Relaxed structures: Fm-3m BaF2(111) on P-1 HfZrO4(001) [baddeleyite (001)]

5 cells of BaF2(111) on 3 of HfZrO4(001), with [1-21] along [110]; the film is strained by +0.5% and −3.3% in the plane and +1.3% along its normal. The learned potential PET-MAD placed the film on the substrate, for up to three pairs of terminations. DFT then relaxed up to 6 Å on each side of the interface, with the rest of the substrate held and the rest of the film rigid, and the same atoms of each slab alone.

The interface (30 Ba, 60 F, 24 Hf, 96 O and 24 Zr atoms), relaxed in r2SCAN+rVV10:
234
Lattice="5.1307 5.1936 0 -10.224 5.1936 0 0 0 56" pbc="T T F"
O -6.997 4.133 7.197
O -1.879 4.133 7.197
O 3.239 4.133 7.197
O 0.469 1.612 7.518
O -4.637 6.806 7.518
O 0.481 6.806 7.518
Hf -3.113 2.866 8.121
Hf 2.005 2.866 8.121
Hf -3.101 8.06 8.121
Zr -5.845 5.413 8.326
Zr -0.727 5.413 8.326
Zr 4.391 5.413 8.326
O -4.349 4.178 8.861
O 0.769 4.178 8.861
O -4.337 9.371 8.861
O -2.315 1.336 9.257
O -7.42 6.529 9.257
O -2.302 6.529 9.257
O -7.08 3.843 9.78
O -1.962 3.843 9.78
O 3.156 3.843 9.78
O -0.008 0.973 10.297
O -5.114 6.166 10.297
O 0.005 6.166 10.297
Zr -8.561 5.004 10.69
Zr -3.443 5.004 10.69
Zr 1.675 5.004 10.69
Hf -1.187 2.415 11.073
Hf -6.293 7.608 11.073
Hf -1.174 7.608 11.073
O -4.642 3.546 11.437
O 0.477 3.546 11.437
O -4.629 8.74 11.437
O -7.869 6.522 12.024
O -2.75 6.522 12.024
O 2.368 6.522 12.024
O -7.42 3.974 12.341
O -2.302 3.974 12.341
O 2.816 3.974 12.341
O -0.45 1.769 13.012
O -5.556 6.963 13.012
O -0.438 6.963 13.012
Hf -3.841 2.839 13.289
Hf 1.277 2.839 13.289
Hf -3.829 8.033 13.289
Zr -6.737 5.444 13.717
Zr -1.619 5.444 13.717
Zr 3.499 5.444 13.717
O -5.01 4.355 13.992
O 0.108 4.355 13.992
O -4.997 9.549 13.992
O -8.317 6.572 14.704
O -3.199 6.573 14.704
O 1.92 6.573 14.704
O -2.7 3.871 14.92
O 2.418 3.871 14.92
O -2.688 9.064 14.92
O -0.902 0.894 15.632
O -6.008 6.088 15.632
O -0.889 6.088 15.632
Zr -9.398 4.999 15.907
Zr -4.28 4.999 15.907
Zr 0.838 4.999 15.907
Hf -2.07 2.41 16.335
Hf -7.176 7.604 16.335
Hf -2.058 7.604 16.335
O -5.461 3.48 16.613
O -0.343 3.48 16.613
O -5.449 8.674 16.613
O -8.741 6.489 17.316
O -3.622 6.489 17.316
O 1.496 6.489 17.316
O -3.139 3.943 17.532
O 1.979 3.943 17.532
O -3.127 9.136 17.532
O -1.313 1.758 18.236
O -6.419 6.952 18.236
O -1.3 6.952 18.236
Hf -4.704 2.828 18.513
Hf 0.415 2.828 18.513
Hf -4.691 8.021 18.513
Zr -7.6 5.433 18.941
Zr -2.482 5.433 18.941
Zr 2.637 5.433 18.941
O -5.872 4.344 19.216
O -0.754 4.344 19.216
O -5.86 9.538 19.216
O 1.045 1.368 19.928
O -4.061 6.561 19.928
O 1.057 6.561 19.928
O -3.563 3.859 20.144
O 1.555 3.859 20.144
O -3.55 9.053 20.144
O -6.87 6.077 20.856
O -1.752 6.077 20.856
O 3.367 6.077 20.856
Zr -5.142 4.988 21.131
Zr -0.024 4.988 21.131
Zr -5.13 10.182 21.131
Hf -2.933 2.399 21.559
Hf 2.185 2.399 21.559
Hf -2.92 7.593 21.559
O -6.324 3.469 21.837
O -1.205 3.469 21.837
O -6.311 8.663 21.837
O 0.634 1.279 22.518
O -4.487 6.476 22.537
O 0.649 6.47 22.524
O -4.015 3.926 22.786
O 1.111 3.932 22.81
O -3.996 9.119 22.805
O -2.151 1.714 23.433
O -7.26 6.906 23.437
O -2.139 6.9 23.412
Hf -0.465 2.823 23.75
Hf -5.566 8.008 23.773
Hf -0.447 8.008 23.755
Zr -8.442 5.429 24.172
Zr -3.373 5.444 24.158
Zr 1.783 5.448 24.175
O -6.751 4.287 24.504
O -1.658 4.301 24.467
O 3.467 4.292 24.498
O 0.261 1.382 25.08
O -4.906 6.545 25.148
O 0.279 6.588 25.105
O -4.408 3.861 25.496
O 0.655 3.89 25.521
O -4.445 9.027 25.493
O -2.52 6.285 25.95
O -7.608 6.223 26.057
O 2.676 6.219 26.056
Zr 4.236 4.956 26.417
Zr -0.985 5.057 26.373
Zr -6.044 4.92 26.46
Hf 1.38 2.401 26.726
Hf -3.694 2.364 26.826
Hf -3.798 7.512 26.842
O 3.089 3.537 27.249
O -2.282 8.897 27.23
O -2.122 3.731 27.316
O 0.131 1.067 27.623
O 0.201 6.09 27.62
O -5.168 6.234 27.8
F -4.988 3.578 28.049
F -4.632 8.853 28.379
F -2.599 6.652 28.565
F 1.078 3.197 28.774
F -2.945 2.021 28.961
Ba -6.539 7.718 29.676
Ba -3.495 4.649 29.777
Ba -2.382 8.792 29.856
Ba -0.565 1.554 29.958
Ba 0.586 5.566 30.006
F -8.295 5.971 30.677
F 2.99 4.828 30.784
F -4.219 7.07 30.824
F -5.241 2.819 30.855
F -1.224 3.906 30.86
F -3.526 4.642 32.54
F -6.588 7.724 32.521
F -0.447 1.505 32.621
F -2.47 8.805 32.571
F 0.594 5.646 32.664
Ba -5.229 2.881 33.514
Ba -1.165 3.914 33.542
Ba 2.973 4.914 33.517
Ba -8.284 5.992 33.483
Ba -4.206 7.032 33.473
F -2.858 2.152 34.433
F 1.239 3.191 34.433
F -5.921 5.268 34.433
F -1.824 6.307 34.433
F -4.888 9.423 34.433
F -5.227 2.884 36.192
F -1.13 3.922 36.192
F 2.967 4.961 36.192
F -8.29 6 36.192
F -4.193 7.038 36.192
Ba -2.849 2.171 37.114
Ba 1.248 3.21 37.114
Ba -5.912 5.288 37.114
Ba -1.815 6.326 37.114
Ba -4.879 9.442 37.114
F -0.471 1.46 38.034
F -3.535 4.576 38.034
F 0.563 5.614 38.034
F -6.598 7.692 38.034
F -2.501 8.731 38.034
F -2.84 2.191 39.793
F 1.257 3.23 39.793
F -5.904 5.307 39.793
F -1.806 6.346 39.793
F -4.87 9.462 39.793
Ba -0.462 1.479 40.715
Ba -3.525 4.595 40.715
Ba 0.572 5.634 40.715
Ba -6.589 7.711 40.715
Ba -2.492 8.75 40.715
F -5.245 2.844 41.635
F -1.148 3.883 41.635
F 2.949 4.922 41.635
F -8.308 5.961 41.635
F -4.211 6.999 41.635
F -0.453 1.499 43.394
F -3.517 4.615 43.394
F 0.58 5.653 43.394
F -6.58 7.731 43.394
F -2.483 8.77 43.394
Ba -5.234 2.858 44.327
Ba -1.137 3.897 44.327
Ba 2.96 4.936 44.327
Ba -8.298 5.974 44.327
Ba -4.201 7.013 44.327
F -2.862 2.14 45.267
F 1.235 3.179 45.267
F -5.925 5.256 45.267
F -1.828 6.295 45.267
F -4.892 9.411 45.267
F -5.229 2.876 46.983
F -1.132 3.914 46.983
F 2.965 4.953 46.983
F -8.293 5.992 46.983
F -4.196 7.031 46.983
Ba -2.85 2.163 47.925
Ba 1.247 3.202 47.925
Ba -5.913 5.279 47.925
Ba -1.816 6.318 47.925
Ba -4.88 9.434 47.925
F -0.473 1.451 48.792
F -3.537 4.567 48.792
F 0.561 5.606 48.792
F -6.6 7.684 48.792
F -2.503 8.722 48.792

The strained slab of Fm-3m BaF2(111) alone (30 Ba and 60 F atoms), relaxed in r2SCAN+rVV10:
90
Lattice="5.1307 5.1936 0 -10.224 5.1936 0 0 0 33.6" pbc="T T F"
F -2.844 2.2 6.924
F 1.255 3.238 6.924
F -5.905 5.316 6.924
F -1.809 6.355 6.925
F -4.871 9.472 6.925
Ba -0.465 1.489 7.788
Ba -3.53 4.605 7.787
Ba 0.568 5.644 7.791
Ba -6.592 7.722 7.789
Ba -2.494 8.76 7.792
F -5.246 2.852 8.731
F -1.15 3.89 8.73
F 2.949 4.93 8.73
F -8.309 5.968 8.731
F -4.213 7.007 8.732
F -0.454 1.51 10.445
F -3.518 4.625 10.445
F 0.581 5.665 10.446
F -6.58 7.743 10.446
F -2.483 8.781 10.446
Ba -5.238 2.869 11.387
Ba -1.143 3.907 11.385
Ba 2.956 4.945 11.386
Ba -8.303 5.985 11.386
Ba -4.205 7.022 11.386
F -2.861 2.15 12.318
F 1.236 3.189 12.318
F -5.925 5.266 12.318
F -1.828 6.305 12.318
F -4.891 9.421 12.318
F -5.23 2.882 14.077
F -1.133 3.921 14.077
F 2.964 4.959 14.077
F -8.294 5.998 14.077
F -4.197 7.037 14.077
Ba -2.852 2.17 14.998
Ba 1.245 3.208 14.998
Ba -5.916 5.286 14.998
Ba -1.819 6.324 14.998
Ba -4.882 9.441 14.998
F -0.475 1.458 15.919
F -3.538 4.574 15.919
F 0.559 5.613 15.919
F -6.602 7.69 15.919
F -2.505 8.729 15.919
F -2.844 2.189 17.678
F 1.254 3.228 17.678
F -5.907 5.305 17.678
F -1.81 6.344 17.678
F -4.873 9.46 17.678
Ba -0.466 1.477 18.599
Ba -3.529 4.593 18.599
Ba 0.568 5.632 18.599
Ba -6.592 7.709 18.599
Ba -2.495 8.748 18.599
F -5.248 2.843 19.52
F -1.151 3.881 19.52
F 2.946 4.92 19.52
F -8.312 5.959 19.52
F -4.215 6.998 19.52
F -0.457 1.497 21.279
F -3.52 4.613 21.279
F 0.577 5.652 21.279
F -6.584 7.729 21.279
F -2.487 8.768 21.279
Ba -5.238 2.856 22.212
Ba -1.141 3.895 22.212
Ba 2.956 4.934 22.212
Ba -8.301 5.972 22.212
Ba -4.204 7.011 22.212
F -2.865 2.138 23.151
F 1.232 3.177 23.151
F -5.929 5.254 23.151
F -1.832 6.293 23.151
F -4.895 9.409 23.151
F -5.233 2.874 24.868
F -1.136 3.913 24.868
F 2.961 4.951 24.868
F -8.296 5.99 24.868
F -4.199 7.029 24.868
Ba -2.853 2.162 25.81
Ba 1.244 3.2 25.81
Ba -5.917 5.278 25.81
Ba -1.82 6.316 25.81
Ba -4.883 9.432 25.81
F -0.476 1.449 26.676
F -3.54 4.566 26.676
F 0.557 5.604 26.676
F -6.603 7.682 26.676
F -2.506 8.72 26.676

The interface (30 Ba, 60 F, 24 Hf, 96 O and 24 Zr atoms), relaxed in r2SCAN+rVV10:
234
Lattice="5.1307 5.1936 0 -10.224 5.1936 0 0 0 56" pbc="T T F"
O -2.308 3.72 7.223
O 2.811 3.72 7.223
O -2.295 8.914 7.223
O -0.012 1.075 7.565
O -5.118 6.268 7.565
O 0 6.268 7.565
Zr -8.667 5.01 8.119
Zr -3.549 5.01 8.119
Zr 1.569 5.01 8.119
Hf -1.179 2.48 8.4
Hf -6.285 7.673 8.4
Hf -1.166 7.673 8.4
O -4.761 3.677 8.881
O 0.357 3.677 8.881
O -4.749 8.871 8.881
O -7.862 6.55 9.288
O -2.744 6.55 9.288
O 2.374 6.55 9.288
O -7.486 3.999 9.793
O -2.368 3.999 9.793
O 2.75 3.999 9.793
O -0.429 1.725 10.329
O -5.535 6.919 10.329
O -0.416 6.919 10.329
Hf -3.852 2.856 10.704
Hf 1.266 2.856 10.704
Hf -3.84 8.049 10.704
Zr -6.717 5.453 11.085
Zr -1.599 5.453 11.085
Zr 3.519 5.453 11.085
O -5.051 4.308 11.449
O 0.067 4.308 11.449
O -5.039 9.502 11.449
O -8.306 6.553 12.045
O -3.188 6.553 12.045
O 1.931 6.553 12.045
O -2.725 3.861 12.355
O 2.393 3.861 12.355
O -2.712 9.055 12.355
O -0.902 0.894 13.04
O -6.008 6.088 13.04
O -0.889 6.088 13.04
Zr -9.398 4.999 13.316
Zr -4.28 4.999 13.316
Zr 0.838 4.999 13.316
Hf -2.07 2.41 13.744
Hf -7.176 7.604 13.744
Hf -2.058 7.604 13.744
O -5.461 3.48 14.021
O -0.343 3.48 14.021
O -5.449 8.674 14.021
O -8.741 6.489 14.724
O -3.622 6.489 14.724
O 1.496 6.489 14.724
O -3.139 3.943 14.94
O 1.979 3.943 14.94
O -3.127 9.136 14.94
O -1.313 1.758 15.644
O -6.419 6.952 15.644
O -1.3 6.952 15.644
Hf -4.704 2.828 15.921
Hf 0.415 2.828 15.921
Hf -4.691 8.021 15.921
Zr -7.6 5.433 16.349
Zr -2.482 5.433 16.349
Zr 2.637 5.433 16.349
O -5.872 4.344 16.624
O -0.754 4.344 16.624
O -5.86 9.538 16.624
O 1.045 1.368 17.336
O -4.061 6.561 17.336
O 1.057 6.561 17.336
O -3.563 3.859 17.552
O 1.555 3.859 17.552
O -3.55 9.053 17.552
O -6.87 6.077 18.264
O -1.752 6.077 18.264
O 3.367 6.077 18.264
Zr -5.142 4.988 18.54
Zr -0.024 4.988 18.54
Zr -5.13 10.182 18.54
Hf -2.933 2.399 18.968
Hf 2.185 2.399 18.968
Hf -2.92 7.593 18.968
O -6.324 3.469 19.245
O -1.205 3.469 19.245
O -6.311 8.663 19.245
O 0.621 1.284 19.948
O -4.485 6.478 19.948
O 0.633 6.478 19.948
O -4.002 3.932 20.164
O 1.117 3.932 20.164
O -3.989 9.125 20.164
O -2.175 1.747 20.868
O -7.281 6.941 20.868
O -2.163 6.941 20.868
Hf -0.448 2.817 21.145
Hf -5.554 8.01 21.145
Hf -0.435 8.01 21.145
Zr -8.462 5.421 21.573
Zr -3.344 5.422 21.573
Zr 1.774 5.422 21.573
O -6.735 4.333 21.848
O -1.617 4.333 21.848
O 3.502 4.333 21.848
O 0.2 1.355 22.545
O -4.92 6.545 22.548
O 0.204 6.549 22.544
O -4.432 3.854 22.816
O 0.693 3.851 22.802
O -4.419 9.037 22.794
O 2.535 6.109 23.446
O -7.705 6.096 23.478
O -2.606 6.091 23.479
Zr -6.014 4.977 23.794
Zr -0.899 4.974 23.76
Zr 4.241 4.988 23.79
Hf -3.782 2.37 24.188
Hf 1.337 2.384 24.203
Hf -3.815 7.577 24.186
O -2.105 3.508 24.509
O -2.084 8.648 24.493
O 3.006 3.547 24.584
O -0.171 1.266 25.127
O -0.178 6.429 25.117
O -5.316 6.474 25.131
O 0.24 3.908 25.444
O -4.83 9.133 25.425
O -4.895 3.919 25.494
O -2.891 1.55 26.02
O -8.054 6.84 26.101
O -2.951 6.752 26.166
Hf -1.364 2.843 26.42
Hf -1.327 7.951 26.363
Hf -6.436 8.015 26.475
Zr 0.976 5.384 26.738
Zr -9.283 5.469 26.836
Zr -4.216 5.396 26.852
O -2.758 3.993 27.281
O -7.414 4.173 27.299
O 2.457 4.145 27.429
O -0.48 1.541 27.68
O -5.67 6.572 27.697
O -0.13 6.941 27.728
F -5.098 9.032 27.821
F -0.355 4.267 27.986
F -8.81 5.729 28.972
F -4.006 5.178 29.103
Ba -3.152 2.433 29.727
Ba -6.513 5.086 29.803
Ba 0.739 2.924 29.88
Ba -1.696 6.277 29.862
Ba -5.502 9.29 30.186
F 0.831 5.45 30.467
F -3.152 8.423 30.683
F -1.019 1.219 30.811
F -7.115 7.447 30.789
F -5.332 3.027 30.857
F -1.559 3.994 30.921
F 0.89 3.036 32.525
F -6.3 5.203 32.497
F -2.246 6.212 32.483
F -3.239 2.047 32.557
F -5.274 9.309 32.699
Ba 0.174 5.459 33.314
Ba -3.925 4.394 33.402
Ba -2.852 8.573 33.438
Ba -0.905 1.372 33.483
Ba -7.007 7.527 33.524
F -1.553 3.716 34.364
F 2.544 4.755 34.364
F -8.713 5.793 34.364
F -4.616 6.832 34.364
F -0.519 7.871 34.364
F -0.858 1.331 36.123
F -3.922 4.447 36.123
F 0.175 5.486 36.123
F -6.985 7.564 36.123
F -2.888 8.602 36.123
Ba -1.544 3.735 37.045
Ba 2.553 4.774 37.045
Ba -8.704 5.812 37.045
Ba -4.607 6.851 37.045
Ba -0.51 7.89 37.045
F -3.263 1.985 37.965
F 0.834 3.023 37.965
F -6.327 5.101 37.965
F -2.229 6.139 37.965
F -5.293 9.256 37.965
F -1.535 3.755 39.724
F 2.562 4.794 39.724
F -8.695 5.832 39.724
F -4.598 6.871 39.724
F -0.501 7.91 39.724
Ba -3.254 2.004 40.646
Ba 0.843 3.043 40.646
Ba -6.317 5.12 40.646
Ba -2.22 6.159 40.646
Ba -5.284 9.275 40.646
F -0.876 1.292 41.566
F -3.94 4.408 41.566
F 0.157 5.447 41.566
F -7.003 7.524 41.566
F -2.906 8.563 41.566
F -3.245 2.024 43.326
F 0.852 3.062 43.326
F -6.309 5.14 43.326
F -2.212 6.179 43.326
F -5.275 9.295 43.326
Ba -0.866 1.306 44.259
Ba -3.929 4.422 44.259
Ba 0.168 5.461 44.259
Ba -6.993 7.538 44.259
Ba -2.896 8.577 44.259
F -1.557 3.704 45.198
F 2.54 4.742 45.198
F -8.717 5.781 45.198
F -4.62 6.82 45.198
F -0.523 7.859 45.198
F -0.861 1.323 46.915
F -3.924 4.439 46.915
F 0.173 5.478 46.915
F -6.988 7.556 46.915
F -2.89 8.594 46.915
Ba -1.545 3.727 47.857
Ba 2.552 4.766 47.857
Ba -8.705 5.804 47.857
Ba -4.608 6.843 47.857
Ba -0.511 7.882 47.857
F -3.265 1.976 48.723
F 0.832 3.015 48.723
F -6.328 5.092 48.723
F -2.231 6.131 48.723
F -5.295 9.247 48.723
